Relaxed structures from a DFT study of Ta(HBr)(NH)Br4 adsorbed on N-terminated ε-TaN(10-11)

They can include metastable forms and reference structures, such as a clean host or a free molecule. Learned potentials proposed many of the starting structures, and made any amorphous part.

A slab (Br5H2N49Ta49), relaxed in rev-vdW-DF2 with the first 56 atoms held:
105
Lattice="10.7408 0 0 0 10.4199 0 0 0 27.5" pbc="T T F"
N 3.712 1.023 6
N 9.083 3.628 6
N 3.712 6.233 6
N 9.083 8.838 6
Ta 5.541 0 6.553
Ta 0.17 2.605 6.553
Ta 5.541 5.21 6.553
Ta 0.17 7.815 6.553
Ta 2.224 0 6.961
N 7.594 0.559 6.961
Ta 7.594 2.605 6.961
N 2.224 3.164 6.961
Ta 2.224 5.21 6.961
N 7.594 5.769 6.961
Ta 7.594 7.815 6.961
N 2.224 8.374 6.961
Ta 9.648 0 7.369
Ta 4.277 2.605 7.369
Ta 9.648 5.21 7.369
Ta 4.277 7.815 7.369
N 0.735 1.023 7.922
N 6.106 3.628 7.922
N 0.735 6.233 7.922
N 6.106 8.838 7.922
N 5.292 1.023 8.447
N 10.662 3.628 8.447
N 5.292 6.233 8.447
N 10.662 8.838 8.447
Ta 7.12 0 9
Ta 1.75 2.605 9
Ta 7.12 5.21 9
Ta 1.75 7.815 9
Ta 3.803 0 9.408
N 9.174 0.559 9.408
Ta 9.174 2.605 9.408
N 3.803 3.164 9.408
Ta 3.803 5.21 9.408
N 9.174 5.769 9.408
Ta 9.174 7.815 9.408
N 3.803 8.374 9.408
Ta 0.486 0 9.816
Ta 5.857 2.605 9.816
Ta 0.486 5.21 9.816
Ta 5.857 7.815 9.816
N 2.315 1.023 10.369
N 7.685 3.628 10.369
N 2.315 6.233 10.369
N 7.685 8.838 10.369
N 6.872 1.023 10.894
N 1.501 3.628 10.894
N 6.872 6.233 10.894
N 1.501 8.838 10.894
Ta 8.7 0 11.447
Ta 3.33 2.605 11.447
Ta 8.7 5.21 11.447
Ta 3.33 7.815 11.447
Ta 0.025 2.589 11.846
N 0.006 5.775 11.839
Ta 0.004 7.82 11.832
N 5.393 8.387 11.82
Ta 5.377 0.002 11.855
N 0.027 0.548 11.861
N 5.38 3.161 11.858
Ta 5.389 5.205 11.873
Ta 2.089 0.003 12.292
Ta 7.435 2.611 12.263
Ta 2.066 5.21 12.263
Ta 7.445 7.806 12.259
N 3.887 1.009 12.846
N 9.277 3.62 12.78
N 3.899 6.236 12.81
N 9.268 8.85 12.784
N 8.423 1.009 13.315
N 3.062 8.805 13.336
N 3.049 3.6 13.362
N 8.415 6.175 13.374
Ta 4.992 2.58 13.924
Ta 10.344 5.195 13.887
Ta 4.985 7.816 13.866
Ta 10.36 10.413 13.944
N 1.587 5.792 14.25
Ta 6.884 10.417 14.237
N 1.624 0.603 14.318
Ta 1.493 2.594 14.265
N 7.009 3.213 14.322
N 6.992 8.414 14.263
Ta 6.837 5.222 14.358
Ta 1.552 7.801 14.352
Ta 9.096 2.618 14.579
Ta 9.081 7.846 14.636
Ta 3.651 5.249 14.662
Ta 3.706 10.267 14.791
N 5.412 0.963 15.082
N 10.731 3.582 15.143
N 10.691 8.792 15.17
N 5.309 6.296 15.298
N 2.522 8.703 15.992
Br 8.474 6.11 16.526
Ta 4.15 7.612 16.571
H 1.95 9.17 16.71
Br 2.828 5.417 17.159
Br 4.477 10.072 17.495
Br 5.663 7.077 18.542
H 3.525 7.651 19.796
Br 2.124 7.951 20.023

A slab (Br5H2N49Ta49), relaxed in rev-vdW-DF2 with the first 56 atoms held:
105
Lattice="10.7408 0 0 0 10.4199 0 0 0 27.5" pbc="T T F"
N 3.712 1.023 6
N 9.083 3.628 6
N 3.712 6.233 6
N 9.083 8.838 6
Ta 5.541 0 6.553
Ta 0.17 2.605 6.553
Ta 5.541 5.21 6.553
Ta 0.17 7.815 6.553
Ta 2.224 0 6.961
N 7.594 0.559 6.961
Ta 7.594 2.605 6.961
N 2.224 3.164 6.961
Ta 2.224 5.21 6.961
N 7.594 5.769 6.961
Ta 7.594 7.815 6.961
N 2.224 8.374 6.961
Ta 9.648 0 7.369
Ta 4.277 2.605 7.369
Ta 9.648 5.21 7.369
Ta 4.277 7.815 7.369
N 0.735 1.023 7.922
N 6.106 3.628 7.922
N 0.735 6.233 7.922
N 6.106 8.838 7.922
N 5.292 1.023 8.447
N 10.662 3.628 8.447
N 5.292 6.233 8.447
N 10.662 8.838 8.447
Ta 7.12 0 9
Ta 1.75 2.605 9
Ta 7.12 5.21 9
Ta 1.75 7.815 9
Ta 3.803 0 9.408
N 9.174 0.559 9.408
Ta 9.174 2.605 9.408
N 3.803 3.164 9.408
Ta 3.803 5.21 9.408
N 9.174 5.769 9.408
Ta 9.174 7.815 9.408
N 3.803 8.374 9.408
Ta 0.486 0 9.816
Ta 5.857 2.605 9.816
Ta 0.486 5.21 9.816
Ta 5.857 7.815 9.816
N 2.315 1.023 10.369
N 7.685 3.628 10.369
N 2.315 6.233 10.369
N 7.685 8.838 10.369
N 6.872 1.023 10.894
N 1.501 3.628 10.894
N 6.872 6.233 10.894
N 1.501 8.838 10.894
Ta 8.7 0 11.447
Ta 3.33 2.605 11.447
Ta 8.7 5.21 11.447
Ta 3.33 7.815 11.447
Ta 0.018 2.599 11.849
N 5.38 3.161 11.84
Ta 0.018 7.805 11.847
Ta 5.387 10.406 11.845
N 0.017 0.559 11.858
Ta 5.381 5.205 11.855
N 0.016 5.762 11.861
N 5.378 8.367 11.856
Ta 2.081 -0.001 12.271
Ta 7.437 2.603 12.26
Ta 2.073 5.207 12.274
Ta 7.435 7.81 12.265
N 3.904 1.023 12.788
N 9.267 3.625 12.792
N 3.896 6.242 12.802
N 9.273 8.838 12.796
N 8.416 0.996 13.33
N 8.415 6.211 13.332
N 3.058 3.584 13.368
N 3.049 8.82 13.375
Ta 10.355 0.029 13.933
Ta 5.005 2.601 13.89
Ta 10.346 5.238 13.937
Ta 4.978 7.814 13.931
Ta 6.863 10.401 14.247
N 1.608 0.628 14.262
Ta 1.458 2.615 14.296
N 7.01 3.196 14.31
Ta 6.862 5.204 14.259
N 1.612 5.812 14.291
Ta 1.478 7.803 14.252
N 6.998 8.389 14.321
Ta 9.088 2.631 14.591
Ta 3.742 5.187 14.644
Ta 9.101 7.849 14.595
Ta 3.709 0.028 14.704
N 5.398 0.985 15.119
N 10.674 3.613 15.162
N 5.378 6.173 15.158
N 0.006 8.801 15.16
N 3.034 0.142 16.71
Br 2.711 3.831 16.727
H 2.161 9.997 16.743
Ta 3.192 1.247 18.226
Br 5.498 2.111 18.183
Br 0.772 1.666 18.628
Br 3.491 9.966 19.952
Br 3.052 3.428 20.568
H 4.447 3.765 20.668

A slab (Br5H2N49Ta49), relaxed in rev-vdW-DF2 with the first 56 atoms held:
105
Lattice="10.7408 0 0 0 10.4199 0 0 0 27.5" pbc="T T F"
N 3.712 1.023 6
N 9.083 3.628 6
N 3.712 6.233 6
N 9.083 8.838 6
Ta 5.541 0 6.553
Ta 0.17 2.605 6.553
Ta 5.541 5.21 6.553
Ta 0.17 7.815 6.553
Ta 2.224 0 6.961
N 7.594 0.559 6.961
Ta 7.594 2.605 6.961
N 2.224 3.164 6.961
Ta 2.224 5.21 6.961
N 7.594 5.769 6.961
Ta 7.594 7.815 6.961
N 2.224 8.374 6.961
Ta 9.648 0 7.369
Ta 4.277 2.605 7.369
Ta 9.648 5.21 7.369
Ta 4.277 7.815 7.369
N 0.735 1.023 7.922
N 6.106 3.628 7.922
N 0.735 6.233 7.922
N 6.106 8.838 7.922
N 5.292 1.023 8.447
N 10.662 3.628 8.447
N 5.292 6.233 8.447
N 10.662 8.838 8.447
Ta 7.12 0 9
Ta 1.75 2.605 9
Ta 7.12 5.21 9
Ta 1.75 7.815 9
Ta 3.803 0 9.408
N 9.174 0.559 9.408
Ta 9.174 2.605 9.408
N 3.803 3.164 9.408
Ta 3.803 5.21 9.408
N 9.174 5.769 9.408
Ta 9.174 7.815 9.408
N 3.803 8.374 9.408
Ta 0.486 0 9.816
Ta 5.857 2.605 9.816
Ta 0.486 5.21 9.816
Ta 5.857 7.815 9.816
N 2.315 1.023 10.369
N 7.685 3.628 10.369
N 2.315 6.233 10.369
N 7.685 8.838 10.369
N 6.872 1.023 10.894
N 1.501 3.628 10.894
N 6.872 6.233 10.894
N 1.501 8.838 10.894
Ta 8.7 0 11.447
Ta 3.33 2.605 11.447
Ta 8.7 5.21 11.447
Ta 3.33 7.815 11.447
Ta 0.015 2.601 11.846
N 0.015 5.775 11.838
Ta 0.015 7.818 11.847
N 5.395 8.39 11.807
Ta 5.38 0.004 11.857
N 0.013 0.555 11.852
N 5.385 3.162 11.866
Ta 5.387 5.207 11.866
Ta 2.076 0.002 12.26
Ta 7.44 2.611 12.272
Ta 2.065 5.205 12.271
Ta 7.447 7.801 12.257
N 3.886 1.031 12.819
N 9.271 3.633 12.771
N 3.895 6.237 12.803
N 9.271 8.845 12.785
N 3.075 8.818 13.328
N 8.405 0.984 13.36
N 3.045 3.577 13.421
N 8.424 6.17 13.381
Ta 5.014 2.598 13.931
Ta 10.363 5.189 13.875
Ta 4.978 7.827 13.853
Ta 10.346 10.407 13.928
N 1.589 0.566 14.22
Ta 6.831 10.389 14.248
Ta 1.485 2.574 14.345
N 7.003 3.237 14.304
Ta 6.818 5.235 14.339
N 1.596 5.816 14.271
N 6.989 8.393 14.254
Ta 1.573 7.83 14.376
Ta 9.102 2.607 14.607
Ta 3.657 5.263 14.64
Ta 9.086 7.842 14.642
Ta 3.626 10.375 14.713
N 5.357 0.952 15.133
N 10.715 3.616 15.158
N 10.706 8.789 15.192
N 5.319 6.303 15.288
N 2.686 8.879 16.055
Ta 4.162 7.602 16.489
Br 8.389 6.174 16.578
Br 2.667 1.777 16.727
H 2.075 9.271 16.792
Br 8.345 1.424 16.891
H 7.096 2.138 17.317
Br 2.952 5.451 17.251
Br 5.816 8.778 17.873

A slab (Br5H2N49Ta49), relaxed in rev-vdW-DF2 with the first 56 atoms held:
105
Lattice="10.7408 0 0 0 10.4199 0 0 0 27.5" pbc="T T F"
N 3.712 1.023 6
N 9.083 3.628 6
N 3.712 6.233 6
N 9.083 8.838 6
Ta 5.541 0 6.553
Ta 0.17 2.605 6.553
Ta 5.541 5.21 6.553
Ta 0.17 7.815 6.553
Ta 2.224 0 6.961
N 7.594 0.559 6.961
Ta 7.594 2.605 6.961
N 2.224 3.164 6.961
Ta 2.224 5.21 6.961
N 7.594 5.769 6.961
Ta 7.594 7.815 6.961
N 2.224 8.374 6.961
Ta 9.648 0 7.369
Ta 4.277 2.605 7.369
Ta 9.648 5.21 7.369
Ta 4.277 7.815 7.369
N 0.735 1.023 7.922
N 6.106 3.628 7.922
N 0.735 6.233 7.922
N 6.106 8.838 7.922
N 5.292 1.023 8.447
N 10.662 3.628 8.447
N 5.292 6.233 8.447
N 10.662 8.838 8.447
Ta 7.12 0 9
Ta 1.75 2.605 9
Ta 7.12 5.21 9
Ta 1.75 7.815 9
Ta 3.803 0 9.408
N 9.174 0.559 9.408
Ta 9.174 2.605 9.408
N 3.803 3.164 9.408
Ta 3.803 5.21 9.408
N 9.174 5.769 9.408
Ta 9.174 7.815 9.408
N 3.803 8.374 9.408
Ta 0.486 0 9.816
Ta 5.857 2.605 9.816
Ta 0.486 5.21 9.816
Ta 5.857 7.815 9.816
N 2.315 1.023 10.369
N 7.685 3.628 10.369
N 2.315 6.233 10.369
N 7.685 8.838 10.369
N 6.872 1.023 10.894
N 1.501 3.628 10.894
N 6.872 6.233 10.894
N 1.501 8.838 10.894
Ta 8.7 0 11.447
Ta 3.33 2.605 11.447
Ta 8.7 5.21 11.447
Ta 3.33 7.815 11.447
N 0.015 0.564 11.839
Ta 0.015 2.607 11.847
N 5.395 3.18 11.807
Ta 0.015 7.811 11.846
Ta 5.381 5.214 11.857
N 0.013 5.765 11.852
N 5.385 8.372 11.866
Ta 5.387 10.417 11.866
Ta 7.447 2.591 12.257
Ta 2.076 5.212 12.26
Ta 7.44 7.82 12.273
Ta 2.065 10.415 12.271
N 3.895 1.027 12.803
N 9.271 3.635 12.785
N 3.886 6.241 12.819
N 9.271 8.843 12.771
N 3.075 3.608 13.328
N 8.424 0.961 13.381
N 8.405 6.194 13.36
N 3.045 8.787 13.421
Ta 4.978 2.617 13.853
Ta 10.346 5.197 13.927
Ta 5.014 7.808 13.931
Ta 10.363 10.399 13.875
Ta 6.831 5.179 14.248
N 1.589 5.776 14.22
Ta 6.818 0.025 14.339
N 1.596 0.606 14.271
N 6.989 3.183 14.254
Ta 1.485 7.784 14.345
N 7.002 8.448 14.304
Ta 1.573 2.62 14.376
Ta 3.657 0.053 14.64
Ta 9.086 2.632 14.642
Ta 9.101 7.817 14.607
Ta 3.626 5.165 14.713
N 5.356 6.163 15.134
N 10.706 3.579 15.192
N 10.715 8.826 15.158
N 5.319 1.093 15.288
N 2.686 3.669 16.056
Ta 4.163 2.392 16.489
Br 8.39 0.963 16.577
Br 2.664 6.986 16.729
H 2.075 4.059 16.792
Br 8.345 6.632 16.889
Br 2.953 0.241 17.251
H 7.092 7.339 17.313
Br 5.816 3.567 17.873

A slab (Br5H2N49Ta49, net moment 0.6 μB), relaxed in rev-vdW-DF2 with the first 56 atoms held:
105
Lattice="10.7408 0 0 0 10.4199 0 0 0 27.5" pbc="T T F"
N 3.712 1.023 6
N 9.083 3.628 6
N 3.712 6.233 6
N 9.083 8.838 6
Ta 5.541 0 6.553
Ta 0.17 2.605 6.553
Ta 5.541 5.21 6.553
Ta 0.17 7.815 6.553
Ta 2.224 0 6.961
N 7.594 0.559 6.961
Ta 7.594 2.605 6.961
N 2.224 3.164 6.961
Ta 2.224 5.21 6.961
N 7.594 5.769 6.961
Ta 7.594 7.815 6.961
N 2.224 8.374 6.961
Ta 9.648 0 7.369
Ta 4.277 2.605 7.369
Ta 9.648 5.21 7.369
Ta 4.277 7.815 7.369
N 0.735 1.023 7.922
N 6.106 3.628 7.922
N 0.735 6.233 7.922
N 6.106 8.838 7.922
N 5.292 1.023 8.447
N 10.662 3.628 8.447
N 5.292 6.233 8.447
N 10.662 8.838 8.447
Ta 7.12 0 9
Ta 1.75 2.605 9
Ta 7.12 5.21 9
Ta 1.75 7.815 9
Ta 3.803 0 9.408
N 9.174 0.559 9.408
Ta 9.174 2.605 9.408
N 3.803 3.164 9.408
Ta 3.803 5.21 9.408
N 9.174 5.769 9.408
Ta 9.174 7.815 9.408
N 3.803 8.374 9.408
Ta 0.486 0 9.816
Ta 5.857 2.605 9.816
Ta 0.486 5.21 9.816
Ta 5.857 7.815 9.816
N 2.315 1.023 10.369
N 7.685 3.628 10.369
N 2.315 6.233 10.369
N 7.685 8.838 10.369
N 6.872 1.023 10.894
N 1.501 3.628 10.894
N 6.872 6.233 10.894
N 1.501 8.838 10.894
Ta 8.7 0 11.447
Ta 3.33 2.605 11.447
Ta 8.7 5.21 11.447
Ta 3.33 7.815 11.447
Ta 0.016 2.596 11.844
Ta 5.389 5.19 11.844
N 0.023 0.555 11.858
N 5.378 3.149 11.853
N 0.009 5.761 11.853
Ta 0.021 7.804 11.852
N 5.37 8.377 11.854
Ta 5.382 10.413 11.858
Ta 7.434 2.606 12.258
Ta 2.069 5.204 12.254
Ta 7.429 7.815 12.267
Ta 2.082 10.416 12.28
N 3.89 1.013 12.819
N 9.268 3.625 12.79
N 3.913 6.223 12.804
N 9.274 8.837 12.794
N 8.426 1.013 13.312
N 3.052 3.617 13.335
N 8.411 6.213 13.337
N 3.044 8.797 13.458
Ta 10.354 0.024 13.925
Ta 4.96 2.594 13.929
Ta 10.331 5.222 13.926
Ta 4.985 7.778 13.926
Ta 6.888 0.033 14.232
N 1.592 0.636 14.249
Ta 6.869 5.169 14.248
N 1.604 5.759 14.248
Ta 1.49 2.632 14.256
N 6.995 3.163 14.312
Ta 1.463 7.772 14.293
N 7.013 8.428 14.312
Ta 9.09 2.635 14.597
Ta 3.688 5.232 14.642
Ta 9.097 7.86 14.598
Ta 3.647 0.064 14.742
N 5.404 0.986 15.13
N 5.394 6.119 15.129
N 10.725 3.585 15.159
N 10.714 8.807 15.166
N 4.682 8.777 15.851
H 5.693 8.948 16.061
Br 2.416 6.754 16.953
Br 2.401 0.133 17.176
Ta 4.1 8.624 17.693
Br 5.528 6.801 18.591
Br 5.471 10.341 18.898
Br 2.51 8.458 20.264
H 3.41 9.453 20.797
